Relaxed structures from a DFT study of an O vacancy in a stack of amorphous Ta2O5 between TiN(001) electrodes with 5.2 more O per nm²

They can include metastable forms and reference structures, such as a clean host or a free molecule. Learned potentials proposed many of the starting structures, and made any amorphous part.

A periodic cell (N65O111Ta40Ti65), relaxed in HSE06:
281
Lattice="10.79 0 0 0 10.79 0 -1.1909 1.031 29.9205" pbc="T T T"
Ti 7.994 9.652 0.028
Ti 9.675 1.372 0.063
Ti 7.139 2.9 0.135
Ti 0.655 3.812 0.124
Ti 6.384 7.178 0.097
Ti 10.461 7.913 0.051
Ti 1.352 10.427 0.143
N 2.638 4.228 0.233
N 7.589 0.885 0.318
N 0.994 1.743 0.314
N 5.097 2.533 0.279
N 9.254 3.355 0.327
N 6.8 5.028 0.3
N 0.123 5.896 0.271
N 4.257 6.74 0.267
N 8.429 7.523 0.257
N 1.82 8.402 0.301
N 5.97 9.232 0.292
N 10.104 10.026 0.312
N 3.453 0.106 0.409
Ti 5.545 0.483 0.427
N 5.535 0.494 2.33
N 9.688 1.319 2.314
N 7.185 2.972 2.302
N 0.556 3.82 2.29
Ti 2.642 4.206 2.327
N 4.696 4.644 2.285
Ti 6.779 5.09 2.321
N 8.852 5.466 2.308
Ti 0.12 5.904 2.331
N 2.209 6.3 2.303
Ti 4.29 6.67 2.314
N 6.356 7.12 2.268
Ti 8.415 7.522 2.34
N 10.509 7.951 2.29
Ti 1.842 8.389 2.348
N 3.874 8.792 2.32
N 8.025 9.611 2.315
N 1.37 10.445 2.287
Ti 3.36 0.111 2.405
Ti 7.691 0.892 2.412
Ti 0.961 1.72 2.361
N 3.042 2.167 2.361
Ti 5.079 2.66 2.387
Ti 9.259 3.41 2.352
Ti 5.919 9.118 2.39
Ti 10.14 10.024 2.354
Ti 5.564 0.473 4.424
Ti 9.638 1.349 4.439
N 0.965 1.742 4.441
N 5.114 2.569 4.449
Ti 7.162 2.951 4.441
N 9.261 3.399 4.445
Ti 0.564 3.874 4.434
N 2.632 4.234 4.41
Ti 4.675 4.649 4.439
Ti 8.893 5.446 4.434
N 0.126 5.883 4.412
Ti 2.161 6.299 4.446
N 4.283 6.719 4.43
Ti 6.386 7.153 4.403
N 8.433 7.54 4.438
Ti 10.487 7.895 4.44
N 1.787 8.365 4.422
Ti 8 9.655 4.439
N 10.081 10.034 4.443
Ti 1.376 10.419 4.416
N 7.608 0.91 4.47
Ti 3.071 2.16 4.5
N 6.772 5.05 4.453
Ti 3.89 8.783 4.452
N 5.953 9.197 4.45
N 3.458 10.854 4.455
N 5.539 0.49 6.548
Ti 7.646 0.894 6.534
Ti 0.903 1.673 6.507
Ti 5.177 2.611 6.529
N 0.542 3.815 6.542
Ti 2.642 4.215 6.498
Ti 0.086 5.89 6.486
Ti 4.351 6.654 6.512
Ti 1.812 8.421 6.482
Ti 5.923 9.178 6.532
Ti 10.119 10.058 6.52
Ti 3.412 10.882 6.514
N 9.665 1.326 6.597
N 3.042 2.154 6.596
N 7.198 2.987 6.609
Ti 9.22 3.412 6.552
N 4.709 4.63 6.593
Ti 6.78 5.089 6.584
N 8.84 5.479 6.56
N 2.212 6.291 6.57
N 6.352 7.126 6.576
Ti 8.368 7.52 6.551
N 10.498 7.962 6.552
N 3.866 8.775 6.557
N 8.016 9.619 6.584
N 1.371 10.442 6.567
N 1 1.715 8.542
N 2.624 4.212 8.53
N 1.776 8.355 8.521
N 5.925 9.198 8.535
Ti 3.034 2.136 8.556
N 5.127 2.544 8.601
N 9.265 3.43 8.566
N 0.123 5.89 8.558
N 4.281 6.691 8.596
N 8.406 7.543 8.576
N 10.087 10.061 8.596
N 3.435 10.88 8.554
N 7.619 0.91 8.653
Ti 0.559 3.86 8.702
N 6.765 5.079 8.664
Ti 2.205 6.284 8.74
Ti -0.239 7.953 8.666
Ti 3.834 8.732 8.687
Ti 5.527 0.474 8.902
Ti 9.697 1.333 8.907
Ti 7.225 2.986 8.869
Ti 4.642 4.577 8.941
Ti 8.02 9.642 8.86
Ti 1.36 10.45 8.87
Ti 8.866 5.54 9.049
Ti 6.301 7.151 8.967
O 0.603 3.736 10.466
O -0.259 7.963 10.483
O 3.652 8.866 10.479
O 1.632 10.447 10.614
O 5.216 11.047 10.618
O 10.005 1.514 10.676
O 7.482 3.13 10.676
O 4.346 4.206 10.666
O 2.263 6.16 10.674
O 6.187 7.453 10.699
O 7.77 9.546 10.667
O 9.009 5.832 10.776
O 3.185 1.713 11.192
Ta 3.43 10.485 11.393
Ta 0.193 2.593 11.935
Ta 9.876 7.242 12.024
Ta 6.737 8.786 12.075
Ta 3.917 3.147 12.261
Ta 2.181 5.722 12.429
O 5.711 2.735 12.487
Ta 7.518 3.403 12.539
O 9.528 3.446 12.644
O 1.895 3.719 12.574
O 4.827 9.539 12.587
O 8.149 7.71 12.716
O 0.314 6.016 12.793
O 0.726 1.078 12.939
O -0.126 8.759 12.875
O 3.96 4.989 13.159
O 6.958 5.05 13.191
O 2.578 9.959 13.167
O 2.703 7.304 13.289
O 7.117 10.263 13.261
O 5.576 7.518 13.453
O 7.764 2.139 13.937
Ta 0.611 10.166 13.906
O 3.737 2.07 13.982
Ta 3.938 8.557 14.021
O 9.514 10.613 14.249
Ta 5.699 5.808 14.512
Ta 7.84 11.217 14.718
O 1.174 8.667 15.14
O 5.465 4.019 15.302
O 4.282 6.893 15.424
O 4.229 9.691 15.498
Ta 4.461 2.443 15.611
O 7.04 6.48 15.606
O 0.779 11.108 15.597
O 5.919 1.061 15.667
O 7.17 9.718 15.878
O 9.545 7.926 16.012
O 2.945 3.432 16.182
O 0.883 5.802 16.331
O 8.873 1.085 16.497
Ta 0.675 7.626 16.628
Ta 7.811 8.083 16.654
O 0.365 2.916 16.768
Ta 5.306 10.365 17.033
Ta 0.044 1.165 17.067
O 4.09 1.293 17.282
O 2.48 7.939 17.281
O 5.685 8.4 17.253
Ta 1.732 4.315 17.352
Ta 4.13 7.044 17.527
O 7.646 3.277 17.594
O 5.469 5.547 17.571
O 3.009 5.524 17.938
O 8.238 6.517 17.998
Ta 7.118 5.022 18.119
O 8.33 8.975 18.207
O 6.66 11.18 18.176
O 1.496 11.288 18.18
Ta 8.071 1.582 18.388
O -0.022 7.87 18.427
O 4.098 10.107 18.641
O 9.832 1.054 18.76
O 2.422 2.939 18.782
O 0.526 4.534 18.892
Ta 3.039 1.025 19.116
O 4.487 7.505 19.298
Ta 9.209 7.87 19.569
O 6.982 4.912 19.887
O 8.044 2.336 20.128
O 4.629 1.486 20.279
Ta 1.218 3.603 20.354
O 7.245 7.921 20.388
Ta 3.562 8.75 20.377
O 9.108 6.32 20.6
O 2.636 10.424 20.695
O 1.83 1.772 20.777
O 2.455 4.757 21.015
O 9.409 9.112 20.98
O 6.923 10.637 20.97
O -0.454 3.433 21.254
O 2.738 7.464 21.332
O 5.352 5.955 21.536
Ta 7.235 6.281 21.452
Ta 5.571 0.959 21.814
Ta 8.527 3.072 21.863
Ta 7.77 9.298 22.008
O 6.686 2.294 22.316
Ta 3.587 5.811 22.253
O 7.992 4.743 22.423
Ta 2.064 11.48 22.474
O 7.392 7.579 22.857
O 4.05 1.289 22.988
O 5.876 10.016 23.09
O 0.401 11.034 23.092
O 4.016 4.241 23.198
O 1.819 5.842 23.297
O 9.167 2.159 23.353
O 1.89 2.372 23.36
O 2.8 9.867 23.409
O 8.647 10.213 23.36
O 4.184 7.139 23.549
Ta 4.386 8.988 23.667
Ta 3.368 2.908 24.461
Ta 9.696 11.473 24.452
Ta 1.411 5.875 25.042
O 0.508 7.592 25.08
O 5.184 3.039 25.352
O 2.477 4.205 25.414
O -0.217 5.029 25.531
O 4.666 8.752 25.536
O 0.315 1.34 25.594
O 3.035 1.424 25.744
O 8.384 1.226 25.807
O 7.883 4.273 25.924
O 9.579 9.979 25.884
O 5.535 5.938 26.03
O 2.704 6.849 26.07
Ta 6.105 4.191 26.418
O 9.229 7.205 26.431
O 1.328 9.821 26.363
Ta -0.061 8.554 26.578
Ta 4.385 7.246 26.725
Ta 9.175 5.429 26.776
Ta 1.676 11.648 26.881
Ta 8.818 11.182 27.463
O 1.909 2.504 28.091
O 7.674 6.012 28.11
O 0.794 7.62 28.088
O 8.571 2.177 28.238
O 5.878 3.747 28.173
O -0.622 4.834 28.226
O 3.746 5.889 28.156
O 5.051 8.186 28.199
O 9.388 9.254 28.182
O 2.725 10.531 28.236
O 7.107 10.714 28.152
O -0.052 11.464 28.166
Ti 1.89 3.049 29.753
Ti 7.635 6.38 29.813
Ti 1.02 7.425 29.85
Ti 3.504 5.687 29.852
Ti 2.711 9.933 29.87

A periodic cell (N65O112Ta40Ti65), relaxed in HSE06:
282
Lattice="10.79 0 0 0 10.79 0 -1.1909 1.031 29.9205" pbc="T T T"
Ti 7.982 9.664 0.04
Ti 9.659 1.385 0.079
Ti 7.125 2.913 0.138
Ti 0.643 3.824 0.131
Ti 6.372 7.186 0.126
Ti 10.447 7.924 0.068
Ti 1.337 10.44 0.146
N 7.576 0.897 0.331
N 0.981 1.755 0.328
N 5.083 2.545 0.298
N 9.24 3.367 0.34
N 2.625 4.238 0.252
N 6.787 5.034 0.321
N 0.109 5.907 0.286
N 4.243 6.752 0.29
N 8.418 7.535 0.277
N 1.81 8.418 0.318
N 5.958 9.243 0.311
N 10.092 10.04 0.328
N 3.439 0.118 0.426
Ti 5.535 0.495 0.442
N 5.522 0.505 2.347
N 9.675 1.329 2.332
N 7.172 2.981 2.32
N 0.542 3.83 2.304
Ti 2.62 4.211 2.348
N 4.682 4.653 2.301
Ti 6.775 5.097 2.34
N 8.84 5.475 2.325
Ti 0.101 5.915 2.346
N 2.195 6.311 2.321
Ti 4.279 6.682 2.334
N 6.343 7.129 2.289
N 10.496 7.963 2.308
N 3.861 8.803 2.337
N 8.012 9.623 2.333
N 1.356 10.456 2.303
Ti 3.347 0.121 2.423
Ti 7.673 0.905 2.428
Ti 0.952 1.729 2.376
N 3.029 2.177 2.377
Ti 5.063 2.666 2.406
Ti 9.252 3.423 2.367
Ti 8.4 7.531 2.357
Ti 1.831 8.403 2.364
Ti 5.906 9.131 2.406
Ti 10.128 10.033 2.37
Ti 5.557 0.481 4.44
Ti 0.551 3.88 4.449
N 2.619 4.241 4.427
N 0.112 5.89 4.428
N 4.269 6.727 4.446
Ti 6.37 7.163 4.42
N 1.772 8.375 4.437
Ti 1.357 10.427 4.436
N 7.595 0.917 4.487
Ti 9.62 1.356 4.455
N 0.95 1.751 4.457
Ti 3.058 2.168 4.519
N 5.101 2.576 4.466
Ti 7.15 2.956 4.46
N 9.246 3.407 4.461
Ti 4.661 4.658 4.452
N 6.758 5.058 4.47
Ti 8.876 5.453 4.452
Ti 2.149 6.307 4.463
N 8.421 7.548 4.456
Ti 10.478 7.906 4.459
Ti 3.869 8.787 4.47
N 5.939 9.206 4.467
Ti 7.992 9.667 4.454
N 10.067 10.043 4.459
N 3.445 10.862 4.473
Ti 0.896 1.68 6.526
Ti 5.157 2.617 6.546
Ti 2.621 4.211 6.513
Ti 0.061 5.897 6.502
Ti 4.343 6.659 6.525
Ti 1.796 8.432 6.497
Ti 5.912 9.184 6.548
Ti 10.104 10.064 6.537
Ti 3.399 10.892 6.533
N 5.526 0.497 6.567
Ti 7.629 0.898 6.551
N 9.652 1.331 6.613
N 3.028 2.159 6.616
N 7.185 2.993 6.625
Ti 9.213 3.417 6.568
N 0.527 3.821 6.56
N 4.695 4.636 6.605
Ti 6.772 5.096 6.599
N 8.825 5.485 6.581
N 2.195 6.296 6.579
N 6.338 7.132 6.591
Ti 8.351 7.53 6.567
N 10.482 7.969 6.572
N 3.852 8.782 6.572
N 8.002 9.626 6.597
N 1.357 10.449 6.585
N 2.608 4.212 8.541
N 1.758 8.36 8.537
N 5.911 9.203 8.548
N 0.985 1.721 8.559
Ti 3.024 2.144 8.585
N 5.115 2.549 8.62
N 9.256 3.433 8.58
N 0.102 5.897 8.575
N 4.266 6.695 8.606
N 8.392 7.547 8.596
N 10.072 10.066 8.614
N 3.424 10.884 8.581
N 7.606 0.914 8.668
Ti 0.541 3.86 8.727
N 6.753 5.085 8.68
Ti 2.185 6.287 8.723
Ti -0.255 7.96 8.685
Ti 3.818 8.732 8.695
Ti 5.519 0.478 8.91
Ti 9.684 1.333 8.925
Ti 7.213 2.991 8.874
Ti 8.005 9.645 8.894
Ti 1.343 10.455 8.885
Ti 4.626 4.585 8.958
Ti 6.285 7.158 8.987
Ti 8.85 5.546 9.059
O 0.577 3.734 10.493
O -0.293 7.989 10.519
O 3.641 8.861 10.487
O 2.214 6.127 10.632
O 1.611 10.454 10.628
O 5.225 11.036 10.634
O 10.01 1.492 10.702
O 7.494 3.135 10.677
O 4.324 4.22 10.677
O 6.164 7.465 10.713
O 7.739 9.549 10.683
O 8.988 5.838 10.799
O 3.181 1.724 11.168
Ta 3.43 10.493 11.374
Ta 0.189 2.571 11.959
Ta 9.834 7.235 12.034
Ta 6.68 8.807 12.106
Ta 3.918 3.136 12.274
Ta 2.152 5.691 12.383
O 5.716 2.732 12.455
Ta 7.511 3.423 12.535
O 1.888 3.682 12.586
O 4.763 9.565 12.627
O 9.526 3.432 12.66
O 8.113 7.737 12.732
O 0.299 6.017 12.787
O 0.742 1.079 13.013
O -0.152 8.734 12.955
O 2.752 7.284 13.114
O 2.539 9.998 13.146
O 3.944 4.967 13.163
O 6.926 5.076 13.15
O 7.079 10.298 13.252
O 5.516 7.546 13.454
Ta 0.616 10.144 13.911
O 3.781 2.047 13.987
O 7.726 2.192 13.964
Ta 3.808 8.578 14.04
O 9.507 10.71 14.155
Ta 5.668 5.84 14.466
Ta 7.852 11.25 14.696
O 1.523 8.56 14.996
O 5.482 4.023 15.269
O 4.226 6.897 15.399
O 7.048 6.514 15.527
O 4.227 9.714 15.513
Ta 4.515 2.44 15.612
O 5.954 1.041 15.694
O 0.624 10.763 15.734
O 7.23 9.703 15.833
O 9.669 7.962 15.889
O 2.985 3.4 16.172
O 0.963 5.785 16.263
O 8.864 1.081 16.501
Ta 0.788 7.61 16.503
Ta 7.911 8.076 16.548
O 0.448 2.818 16.731
Ta 5.33 10.331 17.018
Ta 0.065 1.089 17.122
O 5.729 8.391 17.213
O 4.156 1.307 17.324
Ta 1.771 4.282 17.332
O 2.511 7.952 17.315
O 5.499 5.546 17.485
Ta 4.162 7.029 17.494
O 7.598 3.246 17.556
O 3.039 5.509 17.905
O 8.314 6.468 17.872
Ta 7.139 5.013 18.044
O 8.433 8.917 18.118
O 6.691 11.113 18.215
O 1.541 11.309 18.192
O 0.059 7.771 18.306
Ta 8.063 1.555 18.351
O 4.077 10.068 18.61
O 9.827 1.021 18.765
O 2.493 2.966 18.787
O 0.544 4.503 18.847
Ta 3.103 1.058 19.143
O 4.505 7.517 19.246
Ta 9.311 7.751 19.447
O 6.96 4.948 19.809
O 8.054 2.337 20.09
O 7.387 7.911 20.309
Ta 3.654 8.839 20.34
O 4.658 1.262 20.356
Ta 1.244 3.631 20.351
O 9.164 6.226 20.488
O 2.516 10.398 20.631
O 1.902 1.822 20.765
O 9.652 9.01 20.858
O 2.442 4.804 21.032
O -0.432 3.411 21.237
O 2.76 7.489 21.185
O 7.106 10.598 21.206
Ta 7.253 6.28 21.38
O 5.378 6.028 21.517
O 4.816 9.306 21.655
Ta 8.533 3.048 21.827
Ta 8.105 9.219 21.936
Ta 5.624 0.866 21.979
Ta 3.583 5.934 22.245
O 6.693 2.293 22.294
O 7.995 4.735 22.342
Ta 2.067 11.534 22.461
O 7.524 7.578 22.783
O 4.003 1.449 22.95
O 0.42 11.085 23.091
O 3.998 4.364 23.214
O 9.145 2.119 23.325
O 1.835 2.438 23.341
O 1.836 5.983 23.281
O 4.214 7.323 23.447
O 8.834 10.09 23.391
O 2.838 9.99 23.458
O 5.833 10.405 23.566
Ta 4.437 9.159 23.819
Ta 3.347 2.962 24.397
Ta 9.712 11.483 24.473
Ta 1.389 5.912 25.023
O 0.483 7.635 25.095
O 5.155 3.086 25.339
O 2.42 4.244 25.367
O -0.253 5.073 25.507
O 0.315 1.365 25.601
O 3.016 1.484 25.727
O 4.579 8.773 25.66
O 8.386 1.243 25.814
O 7.862 4.306 25.926
O 9.582 10.008 25.926
O 5.505 5.958 26.043
O 2.672 6.843 26.079
Ta 6.085 4.21 26.421
O 1.332 9.852 26.38
O 9.227 7.233 26.475
Ta -0.056 8.583 26.605
Ta 9.165 5.452 26.782
Ta 4.341 7.221 26.791
Ta 1.692 11.683 26.881
Ta 8.809 11.202 27.478
O 1.905 2.524 28.105
O 7.654 6.023 28.123
O 0.801 7.645 28.112
O 5.855 3.76 28.179
O -0.631 4.851 28.231
O 3.708 5.89 28.188
O 5.051 8.174 28.24
O 9.379 9.273 28.208
O 2.731 10.564 28.248
O 7.096 10.729 28.167
O -0.059 11.485 28.177
O 8.557 2.198 28.252
Ti 1.878 3.062 29.77
Ti 7.621 6.389 29.823
Ti 3.482 5.689 29.901
Ti 1.014 7.441 29.873
Ti 2.701 9.953 29.879
